Relaxed point defects in MnMoO4 (C2/m)

Each is one defect in a periodic cell, named by the atoms that it adds and removes. Nearby atoms may have rearranged, and its site needn't be the most stable one. Unless it was free, the lattice is the bulk crystal's, which may come from another functional.

One O vacancy (Mn16Mo16O63), relaxed in r2SCAN+U:
95
Lattice="0 -9.5278 0 10.5313 0 -0.0143 -14.5822 0 13.7782" pbc="T T T"
O 1.209 -8.123 0.047
O 6.496 -6.014 -0.001
Mn 5.178 -1.725 0.001
O 1.413 -4.764 0.221
O 6.714 -0.034 0.237
O 6.738 -3.149 0.279
O 1.596 -1.693 0.414
Mo 2.13 -0.014 0.519
Mo 7.466 -4.699 0.599
O 5.281 -7.94 2.137
O -0.211 -6.223 2.096
O -0.284 -3.325 2.096
O 5.056 -1.519 2.178
O 2.571 -9.167 2.395
O 7.635 -4.892 2.354
Mn 1.339 -4.715 2.472
Mn 6.686 -0.011 2.497
O 2.97 -3.376 2.649
O -2.261 -8.142 2.709
O 2.812 -6.13 2.711
O -2.201 -1.339 2.66
Mo 3.668 -7.637 2.911
Mo -1.027 -7.137 3.415
Mo 4.248 -2.516 3.443
Mo -0.995 -2.333 3.417
O 0.21 -8.118 4.149
O 5.404 -3.678 4.123
O 0.287 -1.367 4.098
Mn -3.305 -4.639 4.378
Mn 1.821 -0.015 4.418
O 0.727 -4.555 4.484
O -4.419 -0.297 4.51
O 3.408 -8.145 4.691
O -1.828 -6.163 4.725
O 3.414 -1.573 4.731
O -1.874 -3.172 4.765
Mo -4.237 -9.496 6.226
Mo 1 -4.761 6.214
O -3.548 -7.898 6.433
O 1.717 -6.324 6.498
O 1.814 -9.514 6.631
O -3.432 -4.719 6.579
Mn 3.277 -7.72 6.731
O -6.041 -5.985 6.842
O 2.025 -3.461 6.767
Mn -2.013 -6.516 6.852
Mn -2.018 -2.961 6.932
Mn 3.225 -1.732 6.884
O -3.211 -1.222 6.879
O -0.798 -8.223 7.019
O -5.852 -9.524 7.103
O -0.598 -4.716 7.127
O -5.751 -3.105 7.106
O -0.485 -1.577 7.142
Mo -5.061 -4.67 7.444
Mo 0.212 -0.026 7.533
O -7.443 -8.026 8.923
O -2.213 -6.185 8.95
O -7.514 -1.437 9.018
O -2.21 -3.262 9.057
O -4.886 -4.827 9.186
Mn -5.88 -9.501 9.347
O 0.418 -9.457 9.276
Mn -0.595 -4.745 9.384
O -4.261 -8.122 9.477
O -9.57 -6.176 9.464
O -4.306 -1.365 9.631
O -9.518 -3.398 9.653
Mo -8.312 -7.12 10.225
Mo -3.054 -7.12 10.249
Mo -8.299 -2.366 10.356
Mo -3.052 -2.33 10.356
O -7.106 -6.082 10.931
O -1.821 -8.105 10.983
O -7.034 -3.311 11.106
O -1.85 -1.336 11.146
Mn -5.497 -4.752 11.216
Mn -10.749 -9.473 11.313
O -11.733 -4.879 11.404
O -6.509 -0.016 11.355
O -9.089 -8.029 11.58
O -3.906 -6.209 11.557
O -3.875 -3.31 11.624
O -9.152 -1.442 11.643
Mo -6.277 -9.461 13.098
Mo -11.538 -4.87 13.154
O -10.704 -9.493 13.491
O -5.608 -7.897 13.477
O -5.501 -4.733 13.492
O -10.555 -3.497 13.587
O -5.203 -1.23 13.574
Mn -9.258 -7.799 13.717
Mn -4.087 -6.476 13.705
O -10.811 -6.382 13.653
Mn -4.032 -2.98 13.739
